Relaxed point defects in AgZnGaS3 (Cm)

Each is one defect in a periodic cell, named by the atoms that it adds and removes. Nearby atoms may have rearranged, and its site needn't be the most stable one. Unless it was free, the lattice is the bulk crystal's, which may come from another functional.

Zn in place of one S atom (Ag8Ga8S23Zn9, charge -1, atomic moments summing to 0.6 μB), relaxed in r2SCAN:
48
Lattice="2.4602 7.5961 -5.1022 2.4602 -7.5961 -5.1022 -10.4739 0 -5.0726" pbc="T T T"
Zn -4.269 0.003 -13.178
Ga -5.105 -1.91 -12.079
Ga -5.106 1.908 -12.073
Ga 1.399 0.002 -11.839
S -0.812 0.002 -11.731
Ag -1.645 -1.845 -10.171
Ag -7.982 -0.001 -10.215
Ag -1.642 1.85 -10.167
S -4.122 -1.908 -9.892
S -4.12 1.9 -9.89
S 2.368 0.001 -9.751
Zn -4.504 -3.752 -8.57
Zn -4.474 -0.005 -8.631
Zn -4.505 3.745 -8.571
Zn 1.933 -1.917 -8.466
Zn 1.938 1.921 -8.466
S -0.281 -5.704 -7.909
S -6.776 -3.671 -7.943
S -0.384 -1.889 -7.948
S -6.783 0 -7.95
S -0.382 1.893 -7.947
S -6.778 3.668 -7.946
S -0.283 5.707 -7.908
Ga -1.084 -3.801 -6.78
Ga -7.453 -1.861 -6.771
Ga -1.106 0.002 -6.757
Ga -7.453 1.859 -6.768
Ga -1.086 3.802 -6.778
S -3.297 -3.845 -6.603
S 3.119 -2.003 -6.552
S -9.696 -1.932 -6.559
S -3.325 0.001 -6.606
S -9.696 1.934 -6.553
S -3.299 3.846 -6.603
S 3.118 2.007 -6.547
Ag -3.915 -1.938 -5.051
Ag 2.395 -3.84 -4.982
Ag -3.916 1.94 -5.049
Ag 2.389 3.855 -4.984
S -0.099 -3.815 -4.722
S -6.414 -1.957 -4.748
S -0.036 0.001 -4.732
S -6.413 1.95 -4.746
S -0.102 3.818 -4.719
Zn -6.817 -0.005 -3.568
Zn -0.438 -1.9 -3.444
Zn -0.435 1.902 -3.439
Ag -0.192 -0.001 -0.269

Zn in place of one S atom (Ag8Ga8S23Zn9, charge -3, atomic moments summing to 0.7 μB), relaxed in r2SCAN:
48
Lattice="2.4602 7.5961 -5.1022 2.4602 -7.5961 -5.1022 -10.4739 0 -5.0726" pbc="T T T"
Zn -4.107 0.036 -12.804
S -1.855 0.069 -12.113
Ga -5.203 -1.773 -11.74
Ga -5.183 1.75 -11.628
Ga 0.829 0.012 -11.437
Ag -1.559 -1.585 -10.205
Ag -1.572 1.665 -10.165
Ag -8.031 -4.113 -10.071
S -4.104 -1.967 -9.679
S 2.842 0 -9.705
S -4.098 2.003 -9.585
Zn -4.506 -3.944 -8.528
Zn 2.109 -1.798 -8.521
Zn -4.465 -0.005 -8.483
Zn 2.132 1.804 -8.508
Zn -4.526 3.971 -8.466
S -0.305 -5.705 -7.95
S -0.297 -1.858 -8.004
S -6.776 -0.015 -8.006
S -0.289 1.881 -7.99
S -6.784 -3.968 -7.919
S -6.821 3.931 -7.935
S -0.293 5.708 -7.939
Ga -0.998 -3.845 -6.878
Ga -7.467 -2.014 -6.937
Ga -7.483 1.972 -6.932
Ga -0.998 3.857 -6.86
Ga -1.029 0.009 -6.813
S -3.223 -3.935 -6.61
S -3.225 3.971 -6.567
S -3.24 -0.003 -6.542
S 3.05 -2.079 -6.446
S 3.055 2.091 -6.427
Ag 2.453 0.007 -5.163
Ag -3.837 -2.015 -5.072
Ag -3.858 2.01 -5.083
Ag 2.405 4.129 -5.01
S -6.368 -1.991 -4.942
Ag -9.959 -0.076 -4.906
S -6.386 1.951 -4.944
S -0.057 -3.861 -4.783
S -0.058 -0.001 -4.768
S -0.077 3.849 -4.755
Zn -7.399 -0.034 -4.276
Zn -0.546 -1.953 -3.551
Zn -0.545 1.934 -3.516
S 0.787 -1.891 -1.692
S 0.773 1.833 -1.642

Zn in place of one Ag atom (Ag7Ga8S24Zn9, charge +1), relaxed in r2SCAN:
48
Lattice="2.4602 7.5961 -5.1022 2.4602 -7.5961 -5.1022 -10.4739 0 -5.0726" pbc="T T T"
S -4.411 0.002 -13.203
Ga -5.094 -1.919 -11.915
Ga -5.094 1.92 -11.911
S -0.809 -0.002 -11.674
Ag -1.544 -1.938 -10.175
Ag -1.545 1.935 -10.174
Ag -8.027 0.001 -10.145
S -4.054 -1.879 -9.887
S 2.595 0.004 -9.894
S -4.054 1.875 -9.883
S -4.062 -5.689 -9.808
S -4.063 5.688 -9.805
Zn -4.491 -3.756 -8.569
Zn 1.99 -1.898 -8.588
Zn -4.482 -0.002 -8.57
Zn 1.987 1.899 -8.585
Zn -4.494 3.754 -8.568
S -0.332 -5.695 -7.956
S -0.31 -1.888 -7.967
S -0.315 1.884 -7.966
S -0.339 5.69 -7.956
S -6.819 -3.756 -7.935
S -6.809 0 -7.928
S -6.821 3.754 -7.934
Ga -1.065 -3.782 -6.794
Ga -1.065 -0.003 -6.791
Ga -1.064 3.776 -6.789
Ga -7.527 -1.873 -6.735
Ga -7.529 1.871 -6.736
S -3.287 -3.775 -6.62
S 3.168 -1.895 -6.63
S -3.289 -0.001 -6.615
S 3.168 1.896 -6.629
S -3.287 3.771 -6.62
Ag 2.432 -3.745 -5.069
Ag -4.023 -1.891 -5.069
Ag -4.021 1.888 -5.067
Ag 2.435 3.755 -5.073
S -0.059 -3.781 -4.734
S -0.049 -0.005 -4.732
S -0.056 3.776 -4.729
Zn -0.517 -1.885 -3.456
Zn -0.508 1.876 -3.451
Zn -6.928 0 -3.434
Ga -3.51 -0.002 -1.707
S 0.675 -1.839 -1.423
S 0.673 1.84 -1.417
Zn 0.048 -0.002 -0.113

Zn in place of one Ga atom (Ag8Ga7S24Zn9, charge -1), relaxed in r2SCAN:
48
Lattice="2.4602 7.5961 -5.1022 2.4602 -7.5961 -5.1022 -10.4739 0 -5.0726" pbc="T T T"
S -4.369 0 -13.046
Ga -5.083 -1.897 -11.873
Zn 1.393 0.001 -11.907
Ga -5.083 1.895 -11.873
S -0.862 0 -11.704
Ag -1.546 -1.874 -10.174
Ag 4.88 0.003 -10.194
Ag -1.55 1.874 -10.176
Ag -8.023 -3.836 -10.14
Ag -8.022 3.836 -10.143
S -4.061 -1.905 -9.834
S 2.412 0 -9.827
S -4.062 1.903 -9.833
Zn -4.472 -3.809 -8.555
Zn 1.993 -1.869 -8.58
Zn -4.475 -0.002 -8.558
Zn 1.991 1.867 -8.578
Zn -4.472 3.809 -8.555
S -0.316 -5.661 -7.978
S -0.322 -1.892 -7.951
S -0.323 1.894 -7.952
S -0.317 5.663 -7.979
S -6.787 -3.805 -7.934
S -6.786 0 -7.948
S -6.786 3.804 -7.936
Ga -1.043 -3.821 -6.816
Ga -7.533 -1.9 -6.776
Ga -1.06 0.001 -6.792
Ga -7.533 1.899 -6.777
Ga -1.042 3.822 -6.816
S -3.275 -3.794 -6.61
S 3.173 -1.921 -6.597
S -3.288 0.001 -6.601
S 3.174 1.92 -6.598
S -3.274 3.795 -6.611
Ag -4.014 -1.91 -5.057
Ag 2.438 0 -5.083
Ag -4.015 1.914 -5.055
S -0.044 -3.812 -4.754
S -0.043 3.81 -4.754
S -6.525 -1.887 -4.734
S -0.061 -0.001 -4.741
S -6.526 1.886 -4.735
Zn -0.525 -1.926 -3.482
Zn -0.524 1.923 -3.483
Zn -6.965 0 -3.403
S 0.723 -1.889 -1.539
S 0.723 1.891 -1.54

Ga in place of one S atom (Ag8Ga9S23Zn8, charge +1), relaxed in r2SCAN:
48
Lattice="2.4602 7.5961 -5.1022 2.4602 -7.5961 -5.1022 -10.4739 0 -5.0726" pbc="T T T"
S -4.597 -0.004 -13.087
Ga -5.133 -1.923 -11.871
Ga -5.133 1.914 -11.872
Ga -0.987 -0.01 -11.765
Ga 1.458 0.012 -11.704
Ag -8.014 0.002 -10.17
Ag -8.038 -3.849 -10.081
Ag -1.63 -2.127 -10.102
Ag -1.627 2.125 -10.103
Ag -8.03 3.853 -10.079
S -4.083 -1.883 -9.829
S -4.078 1.877 -9.831
S 2.599 0.004 -9.746
Zn -4.867 7.589 -8.653
Zn -4.507 -3.843 -8.61
Zn 2.035 1.895 -8.55
Zn -4.508 3.838 -8.611
Zn 2.035 -1.886 -8.548
Zn -4.509 -0.002 -8.501
S -0.294 -5.713 -7.957
S -0.313 -1.879 -7.983
S -6.798 -0.003 -7.959
S -0.31 1.896 -7.979
S -0.295 5.728 -7.956
S -6.765 -3.822 -7.921
S -6.764 3.811 -7.916
Ga -0.979 -3.831 -6.811
Ga -7.509 -1.906 -6.797
Ga -1.064 0.007 -6.787
Ga -7.51 1.893 -6.791
Ga -0.978 3.848 -6.808
S -3.242 -3.905 -6.663
S -3.242 3.909 -6.665
S -9.72 -1.96 -6.628
S 3.138 -1.956 -6.551
S -3.287 0.002 -6.569
S -9.721 1.961 -6.628
S 3.139 1.958 -6.551
Ag -10.374 0 -5.254
Ag -3.96 -1.99 -5.095
Ag -3.968 1.994 -5.099
S -0.034 0.004 -4.766
S -0.055 -3.798 -4.743
S -6.507 -1.848 -4.734
S -6.506 1.84 -4.729
S -0.05 3.809 -4.743
Zn -0.472 -1.888 -3.488
Zn -0.469 1.898 -3.491

Ga in place of one S atom (Ag8Ga9S23Zn8, charge +3), loosely relaxed in r2SCAN:
48
Lattice="2.4602 7.5961 -5.1022 2.4602 -7.5961 -5.1022 -10.4739 0 -5.0726" pbc="T T T"
S -4.488 0 -13.121
Ga -5.11 -1.931 -11.907
Ga -5.112 1.929 -11.906
Ga -0.721 0.003 -10.669
Ag 4.617 -0.001 -10.326
Ag -7.953 -3.814 -10.17
Ag -7.954 3.81 -10.173
Ag -8.029 -0.002 -10.129
Ag -1.676 -2.296 -9.975
Ag -1.678 2.302 -9.979
S -4.095 -1.884 -9.855
S -4.094 1.884 -9.857
S 2.087 0.002 -9.776
Zn -4.564 -3.795 -8.598
Zn -4.525 0.001 -8.552
Zn -4.562 3.796 -8.597
Zn 1.981 -2 -8.491
Zn 1.977 2.002 -8.489
S -6.802 -0.001 -7.954
S -6.814 -3.793 -7.945
S -0.333 -1.918 -7.915
S -0.338 1.924 -7.911
S -6.814 3.792 -7.948
Ga -1.028 -3.854 -6.758
Ga -7.547 -1.89 -6.815
Ga -7.543 1.889 -6.816
Ga -1.03 3.864 -6.758
S -3.265 -3.913 -6.672
Ga -1.102 0.002 -6.739
S -3.267 3.919 -6.671
S 3.163 -1.887 -6.582
S -3.314 0.003 -6.614
S 3.161 1.885 -6.581
Ag -4.004 -1.961 -5.181
Ag -4.007 1.966 -5.18
S 0.027 -3.849 -4.773
S -6.506 -1.911 -4.759
S -0.03 0.002 -4.758
S -6.506 1.91 -4.757
S 0.026 3.85 -4.776
Zn -7.416 -0.001 -3.978
Zn -0.384 -1.948 -3.557
Zn -0.379 1.951 -3.555
S -2.73 -1.898 -2.949
S -2.727 1.908 -2.948
Ga -2.469 0.004 -1.769
S 0.693 -1.883 -1.533
S 0.697 1.88 -1.531

Ga in place of one S atom (Ag8Ga9S23Zn8, charge -1), loosely relaxed in r2SCAN:
48
Lattice="2.4602 7.5961 -5.1022 2.4602 -7.5961 -5.1022 -10.4739 0 -5.0726" pbc="T T T"
S -4.428 -0.004 -13.021
Ga 1.367 0.017 -11.894
Ga -5.11 -1.873 -11.836
Ga -1.014 -0.018 -11.823
Ga -5.112 1.867 -11.84
Ag -1.668 -1.41 -9.883
Ag -1.633 1.41 -9.894
S 2.513 0.005 -9.817
S -4.141 1.95 -9.76
S -4.155 -1.974 -9.748
Zn -4.49 -3.936 -8.528
Zn 1.969 -1.834 -8.543
Zn -4.465 -0.006 -8.533
Zn 1.972 1.845 -8.545
Zn -4.482 3.909 -8.535
S -6.804 -3.9 -7.984
S -6.781 -0.002 -7.994
S -6.797 3.893 -7.981
S -0.342 -1.921 -7.823
S -0.337 1.946 -7.825
Ga -7.51 -1.951 -6.889
Ga -7.508 1.944 -6.888
Ga -1.055 -3.895 -6.783
Ga -1.055 3.914 -6.782
Ga -1.085 0.013 -6.729
S -3.291 -4.166 -6.558
S 3.139 -1.934 -6.571
S 3.14 1.938 -6.569
S -3.291 4.177 -6.564
S -3.313 0.005 -6.533
Ag -3.924 -2.106 -5.167
Ag -3.933 2.118 -5.176
Ag 2.437 -3.879 -5.097
Ag -10.407 0.001 -5.096
Ag 2.436 0.001 -5.097
Ag 2.435 3.882 -5.095
S -6.47 -1.931 -4.893
S -6.472 1.91 -4.887
S -0.04 -3.872 -4.742
S -0.041 0.006 -4.715
S -0.041 3.885 -4.739
Zn -6.939 -0.015 -3.691
Zn -0.457 -1.947 -3.513
Zn -0.456 1.96 -3.512
S -2.707 -1.922 -2.926
S -2.708 1.944 -2.931
S 0.758 -1.892 -1.579
S 0.759 1.893 -1.579

Ga in place of one S atom (Ag8Ga9S23Zn8, charge -3), loosely relaxed in r2SCAN:
48
Lattice="2.4602 7.5961 -5.1022 2.4602 -7.5961 -5.1022 -10.4739 0 -5.0726" pbc="T T T"
Ga -4.24 0.001 -12.829
S -1.893 0.004 -12.062
Ga -5.117 -1.885 -11.759
Ga -5.126 1.885 -11.766
Ga 0.802 0.009 -11.405
Ag -1.571 -1.685 -10.182
Ag -1.575 1.686 -10.173
S -4.086 -2.004 -9.661
S 2.829 -0.001 -9.712
S -4.093 1.999 -9.667
Zn -4.493 -3.931 -8.484
Zn 2.141 -1.804 -8.492
Zn -4.449 -0.001 -8.544
Zn 2.139 1.808 -8.497
Zn -4.501 3.924 -8.488
S -0.278 -1.862 -7.992
S -6.765 0 -8.016
S -0.28 1.871 -7.99
S -6.793 3.844 -7.951
S -0.312 -5.708 -7.929
S -6.786 -3.845 -7.949
S -0.311 5.714 -7.929
Ga -0.993 -3.837 -6.862
Ga -7.476 -1.943 -6.922
Ga -7.48 1.941 -6.922
Ga -0.997 3.845 -6.863
Ga -1.033 0.004 -6.815
S -3.218 -3.921 -6.575
S -3.249 0.002 -6.574
S -3.224 3.918 -6.579
S 3.103 -2.089 -6.438
S 3.096 2.095 -6.44
Ag 2.465 0.002 -5.184
Ag -3.864 -1.981 -5.063
Ag -3.871 1.981 -5.059
Ag 2.413 -4.093 -5.004
Ag -9.973 -0.007 -4.961
Ag 2.396 4.098 -5.005
S -6.401 -1.962 -4.916
S -6.404 1.954 -4.915
S -0.074 -3.847 -4.758
S -0.052 0.001 -4.772
S -0.084 3.851 -4.755
Zn -7.38 -0.007 -4.187
Zn -0.556 -1.932 -3.527
Zn -0.557 1.933 -3.527
S 0.778 -1.877 -1.661
S 0.774 1.872 -1.659

Ga in place of one S atom (Ag8Ga9S23Zn8, charge +2, atomic moments summing to 0.7 μB), relaxed in r2SCAN:
48
Lattice="2.4602 7.5961 -5.1022 2.4602 -7.5961 -5.1022 -10.4739 0 -5.0726" pbc="T T T"
S -4.481 -0.002 -13.088
Ga -5.139 -1.936 -11.897
Ga -5.139 1.931 -11.898
Ga -0.578 0.006 -10.837
Ag -8.007 -3.75 -10.154
Ag -8.001 3.751 -10.152
Ag -1.688 -2.201 -10.01
Ag -1.687 2.213 -10.01
S -4.134 -1.902 -9.845
S 1.659 0.002 -9.835
S -4.131 1.895 -9.848
Zn -4.531 -3.822 -8.577
Zn -4.527 -0.002 -8.559
Zn -4.524 3.815 -8.576
Zn 1.91 -1.931 -8.523
Zn 1.909 1.937 -8.523
S -6.795 -3.828 -7.969
S -6.812 -0.001 -7.958
S -6.789 3.825 -7.967
S -0.394 -1.928 -7.894
S -0.395 1.935 -7.891
Ga -1.041 -3.888 -6.78
Ga -7.5 -1.925 -6.829
Ga -7.495 1.921 -6.827
Ga -1.04 3.895 -6.778
Ga -1.122 0.003 -6.737
S -3.284 -3.901 -6.638
S 3.129 -1.859 -6.621
S -3.339 0.001 -6.613
S 3.129 1.859 -6.621
S -3.283 3.907 -6.634
Ag -10.287 0.004 -5.287
Ag -3.967 -1.936 -5.115
Ag 2.406 0 -5.051
Ag -3.966 1.939 -5.116
S -0.011 -3.878 -4.769
S -6.492 -1.902 -4.76
S -6.49 1.895 -4.757
S -0.008 3.885 -4.769
S -0.074 0.003 -4.728
Zn -7.396 -0.004 -3.935
Zn -0.473 -1.983 -3.557
Zn -0.468 1.989 -3.557
S -2.755 -1.879 -2.897
S -2.751 1.887 -2.897
S 0.749 -2.007 -1.58
Ga -2.055 0.004 -1.603
S 0.755 2.011 -1.581

Ga in place of one S atom (Ag8Ga9S23Zn8, charge -2, atomic moments summing to 0.7 μB), loosely relaxed in r2SCAN:
48
Lattice="2.4602 7.5961 -5.1022 2.4602 -7.5961 -5.1022 -10.4739 0 -5.0726" pbc="T T T"
Ga -4.191 0.025 -12.808
S -1.873 0.104 -12.109
Ga -5.137 -1.911 -11.785
Ga -5.102 1.881 -11.689
Ga 0.938 -0.037 -11.476
Ag -1.467 -1.57 -10.24
Ag -1.532 1.712 -10.167
S -4.049 -1.969 -9.72
S 2.784 -0.004 -9.736
S -4.075 2.007 -9.625
Zn -4.501 -3.892 -8.508
Zn 2.1 -1.822 -8.519
Zn -4.462 -0.007 -8.534
Zn 2.119 1.825 -8.516
Zn -4.513 3.936 -8.457
S -0.294 -1.864 -7.995
S -6.779 -0.01 -8.01
S -0.285 1.873 -7.976
S -6.823 3.845 -7.971
S -0.348 -5.738 -7.909
S -6.791 -3.881 -7.95
S -0.333 5.707 -7.906
Ga -1.012 -3.836 -6.857
Ga -7.489 -1.969 -6.932
Ga -7.5 1.934 -6.914
Ga -1.04 0.002 -6.801
Ga -1.015 3.825 -6.829
S -3.237 -3.901 -6.587
S -3.257 -0.002 -6.57
S 3.1 -2.051 -6.472
S 3.115 2.066 -6.467
S -3.242 3.942 -6.546
Ag 2.458 0.015 -5.172
Ag -3.87 -1.971 -5.055
Ag -3.871 1.972 -5.064
Ag 2.404 -4.006 -5.017
Ag -9.957 -0.105 -4.954
Ag 2.382 4.038 -5.043
S -6.408 -1.991 -4.922
S -6.411 1.973 -4.922
S -0.083 -3.833 -4.759
S -0.051 0.002 -4.758
S -0.093 3.815 -4.722
Zn -7.298 -0.019 -4.205
Zn -0.576 -1.92 -3.534
Zn -0.566 1.898 -3.473
S 0.763 -1.91 -1.667
S 0.753 1.84 -1.575

Ga in place of one Ag atom (Ag7Ga9S24Zn8, charge +2), loosely relaxed in r2SCAN:
48
Lattice="2.4602 7.5961 -5.1022 2.4602 -7.5961 -5.1022 -10.4739 0 -5.0726" pbc="T T T"
S -4.437 0 -13.271
Ga -5.102 -1.962 -11.915
Ga -5.103 1.963 -11.915
S -0.802 0 -11.652
Ag -1.541 -1.955 -10.175
Ag -1.54 1.954 -10.172
Ag -8.026 0.002 -10.143
S -4.049 -1.861 -9.906
S 2.654 -0.006 -9.919
S -4.049 1.863 -9.907
S -4.057 -5.679 -9.779
S -4.055 5.679 -9.779
Zn -4.48 -3.724 -8.569
Zn 1.987 -1.933 -8.571
Zn -4.48 0.001 -8.572
Zn 1.994 1.919 -8.581
Zn -4.48 3.725 -8.567
S -0.344 -5.679 -7.955
S -0.305 -1.879 -7.975
S -0.299 1.874 -7.976
S -0.345 5.673 -7.951
S -6.825 -3.724 -7.934
S -6.821 0.002 -7.922
S -6.826 3.725 -7.937
Ga -1.075 -3.759 -6.794
Ga -1.068 -0.002 -6.796
Ga -1.074 3.748 -6.791
Ga -7.489 -1.856 -6.706
Ga -7.491 1.858 -6.706
S -3.293 -3.766 -6.618
S 3.168 -1.893 -6.626
S -3.291 -0.002 -6.618
S 3.166 1.894 -6.628
S -3.293 3.763 -6.617
Ag 2.416 -3.707 -5.054
Ag -4.019 -1.885 -5.069
Ag -4.022 1.88 -5.07
Ag 2.417 3.716 -5.06
S -0.063 -3.771 -4.728
S -0.042 -0.004 -4.732
S -0.062 3.765 -4.727
Zn -0.553 -1.87 -3.476
Zn -0.549 1.863 -3.474
Zn -6.888 0.001 -3.429
Ga -3.515 -0.002 -1.758
S 0.658 -1.83 -1.382
S 0.656 1.834 -1.383
Ga 0.059 0.001 -0.143

Ga in place of one Ag atom (Ag7Ga9S24Zn8, charge +1, atomic moments summing to 0.7 μB), relaxed in r2SCAN:
48
Lattice="2.4602 7.5961 -5.1022 2.4602 -7.5961 -5.1022 -10.4739 0 -5.0726" pbc="T T T"
S -4.335 -0.002 -13.045
Ga -5.076 -1.926 -11.863
Ga -5.076 1.923 -11.864
S -0.844 0 -11.699
Ag -1.549 -1.91 -10.163
Ag -1.551 1.909 -10.162
S 2.399 -0.003 -9.86
S -4.054 -5.697 -9.829
S -4.05 -1.897 -9.839
S -4.051 1.897 -9.839
S -4.053 5.694 -9.829
Zn -4.478 -3.789 -8.557
Zn 1.969 -1.929 -8.556
Zn -4.474 0 -8.564
Zn 1.968 1.923 -8.558
Zn -4.477 3.788 -8.555
S -0.339 -5.696 -7.953
S -0.323 -1.896 -7.958
S -0.323 1.891 -7.958
S -0.338 5.694 -7.953
S -6.8 -3.783 -7.941
S -6.793 -0.001 -7.949
S -6.8 3.783 -7.942
Ga -1.077 -3.786 -6.794
Ga -7.495 -1.886 -6.77
Ga -1.071 -0.003 -6.794
Ga -7.493 1.884 -6.771
Ga -1.074 3.782 -6.793
Ga -1.096 7.595 -6.823
S -3.294 -3.799 -6.601
S 3.178 -1.901 -6.614
S -3.29 0 -6.607
S 3.178 1.901 -6.616
S -3.291 3.797 -6.6
Ag 2.445 -3.778 -5.077
Ag -4.011 -1.892 -5.07
Ag 2.449 0.001 -5.079
Ag -4.014 1.892 -5.07
Ag 2.448 3.779 -5.078
S -0.048 -3.796 -4.749
S -0.046 -0.002 -4.748
S -0.046 3.792 -4.748
Zn -0.53 -1.895 -3.508
Zn -6.925 -0.002 -3.459
Zn -0.53 1.892 -3.507
S 0.707 -1.883 -1.512
S 0.709 1.886 -1.514
Ga 0.024 0.003 -0.122

Ga in place of one Zn atom (Ag8Ga9S24Zn7, charge +1), relaxed in r2SCAN:
48
Lattice="2.4602 7.5961 -5.1022 2.4602 -7.5961 -5.1022 -10.4739 0 -5.0726" pbc="T T T"
S -4.309 -0.002 -13.067
Ga -5.076 -1.94 -11.869
Ga -5.076 1.936 -11.869
S -0.847 0 -11.743
Ag -8.016 -3.761 -10.152
Ag -1.558 -1.908 -10.151
Ag 4.874 0.001 -10.183
Ag -8.017 3.76 -10.155
Ag -1.557 1.91 -10.15
S 2.375 -0.001 -9.875
S -4.051 -1.91 -9.84
S -4.05 1.903 -9.841
S -4.071 5.722 -9.813
Zn 1.978 -1.904 -8.587
Zn -4.481 -0.002 -8.568
Zn 1.977 1.904 -8.587
Zn -4.49 -3.775 -8.523
Zn -4.492 3.767 -8.523
S -0.326 -5.687 -7.969
S -0.322 -1.896 -7.959
S -0.323 1.898 -7.959
S -0.327 5.689 -7.97
S -6.794 -3.776 -7.931
S -6.792 -0.001 -7.945
S -6.793 3.773 -7.933
Ga -1.06 -3.79 -6.788
Ga -7.57 -1.877 -6.798
Ga -1.064 -0.001 -6.793
Ga -7.569 1.873 -6.799
Ga -1.061 3.791 -6.789
S -3.287 -3.806 -6.588
S 3.187 -1.878 -6.636
S -3.292 0 -6.616
S 3.187 1.875 -6.636
S -3.288 3.806 -6.589
Ag -4.01 -1.886 -5.072
Ag 2.438 -0.001 -5.076
Ag -4.007 1.886 -5.071
S -0.04 -3.796 -4.752
S -0.053 0 -4.75
S -0.04 3.796 -4.753
S -6.53 1.867 -4.711
Zn -0.476 -1.899 -3.479
Zn -0.474 1.9 -3.479
Ga -6.966 -0.003 -3.446
Ga -3.494 0 -1.738
S 0.698 -1.906 -1.501
S 0.699 1.906 -1.499

Ga in place of one Zn atom (Ag8Ga9S24Zn7, charge -1), relaxed in r2SCAN:
48
Lattice="2.4602 7.5961 -5.1022 2.4602 -7.5961 -5.1022 -10.4739 0 -5.0726" pbc="T T T"
S -4.22 -0.001 -12.949
Ga -5.097 -1.861 -11.911
Ga -5.095 1.862 -11.914
Ga 1.501 -0.001 -11.648
S -0.533 -0.007 -10.822
Ag -1.665 -2.162 -10.161
Ag -1.658 2.141 -10.166
S -4.112 1.896 -9.853
S -4.115 -1.897 -9.849
S 2.752 0 -9.74
Zn -4.548 -3.842 -8.667
Zn -4.545 3.843 -8.673
Zn -4.525 0.001 -8.574
Zn 1.979 -1.843 -8.548
Zn 1.979 1.843 -8.548
S -6.846 -3.875 -8.061
S -6.843 3.878 -8.057
S -6.819 0.003 -8.01
S -0.383 -5.75 -7.924
S -0.329 -1.936 -7.933
S -0.327 1.937 -7.93
S -0.383 5.752 -7.926
Ga -7.552 -1.963 -6.905
Ga -7.547 1.967 -6.898
Ga -1.099 -3.822 -6.799
Ga -1.099 0.001 -6.85
Ga -1.096 3.822 -6.8
S -3.329 -3.759 -6.701
S -3.326 3.756 -6.707
S 3.157 -1.926 -6.588
S -3.312 0.002 -6.624
S 3.16 1.926 -6.591
Ag 2.343 -3.881 -5.157
Ag 2.346 3.871 -5.153
Ag -4.062 -1.903 -5.062
Ag 2.4 0.004 -5.11
Ag -4.066 1.908 -5.06
Ag -10.118 -0.003 -5.023
S -6.562 -1.952 -4.906
S -6.565 1.946 -4.895
S -0.105 0.001 -4.792
S -0.133 -3.833 -4.742
S -0.132 3.832 -4.741
Zn -0.561 -1.894 -3.519
Zn -0.559 1.894 -3.516
Ga -6.372 -0.008 -3.109
S 0.697 -1.895 -1.619
S 0.702 1.89 -1.618

One Ag vacancy (Ag15Ga16S48Zn16, charge -1), relaxed in r2SCAN:
95
Lattice="4.9204 7.5961 -10.2044 -4.9204 7.5961 10.2044 10.4739 7.5961 5.0726" pbc="T T T"
Ga 5.405 9.446 -6.838
S 9.647 11.39 -6.64
Ag 2.455 3.795 -5.083
Ag 2.467 7.592 -5.109
Ag 8.915 9.489 -5.101
Ag 2.455 11.392 -5.087
Ag 8.932 13.292 -5.093
S 6.401 9.491 -4.769
Zn 5.982 7.593 -3.496
Zn 5.97 11.387 -3.49
Zn 12.489 13.341 -3.54
S 3.671 7.593 -2.862
S 3.664 11.395 -2.853
S 10.169 13.293 -2.871
Ga 2.933 5.692 -1.7
Ga 2.934 9.495 -1.699
Ga 9.42 11.395 -1.711
Ga 2.889 13.301 -1.693
Ga 9.42 15.19 -1.718
S 13.656 13.276 -1.559
S 13.656 17.1 -1.559
S 0.702 1.735 -1.458
S 7.186 7.594 -1.544
S 7.195 11.392 -1.547
S 0.7 13.452 -1.454
S 7.199 15.19 -1.539
Ag 6.464 5.695 0.003
Ag 6.466 9.494 0.002
Ag 0.018 11.508 -0.034
Ag 6.455 13.29 -0.004
Ag 6.455 17.091 -0.003
S 3.952 5.697 0.346
S 3.955 9.496 0.346
S 10.417 11.386 0.345
S 3.952 13.294 0.343
S 10.425 15.192 0.337
Zn 3.517 3.785 1.611
Zn 3.54 7.598 1.627
Zn 3.521 11.404 1.618
Zn 9.99 13.293 1.61
Zn 3.448 15.19 1.613
Zn 9.992 17.094 1.611
Zn 10.032 9.485 1.662
S 1.214 3.784 2.228
S 1.227 7.594 2.239
S 7.689 9.488 2.221
S 1.214 11.402 2.232
S 7.68 13.288 2.223
S 1.153 15.189 2.151
S 7.68 17.089 2.224
Ga 0.488 5.68 3.389
Ga 6.982 7.589 3.432
Ga 0.487 9.505 3.393
Ga 6.954 11.377 3.383
Ga 0.485 13.337 3.369
Ga 6.93 15.189 3.375
Ga 6.951 18.998 3.385
S 4.709 15.19 3.55
S 4.747 7.592 3.574
S 4.731 11.393 3.569
S 11.185 13.27 3.567
S 11.187 17.111 3.567
Ag 10.491 11.275 5.034
Ag -2.469 7.59 5.128
Ag 4.014 9.487 5.112
Ag 3.993 13.295 5.104
Ag 10.468 15.191 5.082
S 1.494 5.692 5.442
S 8.087 7.59 5.399
S 1.496 9.491 5.444
S 7.967 11.381 5.427
S 1.481 13.288 5.439
S 7.948 15.19 5.423
S 7.966 18.989 5.427
Zn 1.056 7.592 6.721
Zn 7.57 9.433 6.667
Zn 1.054 11.39 6.717
Zn 7.54 13.277 6.689
Zn 7.538 17.097 6.699
S -1.236 7.592 7.343
S 5.249 9.489 7.333
S 5.231 13.292 7.327
S 5.229 17.089 7.329
S -1.252 11.39 7.352
Ga -2.03 9.481 8.508
Ga 4.501 11.391 8.491
Ga 4.491 15.19 8.497
S 8.74 13.294 8.644
S 2.276 11.392 8.662
S 8.739 17.084 8.651
S -0.969 9.489 10.544
S 5.497 11.401 10.548
S 5.494 15.187 10.538
Zn 5.11 13.295 11.871
S 2.767 13.289 12.426
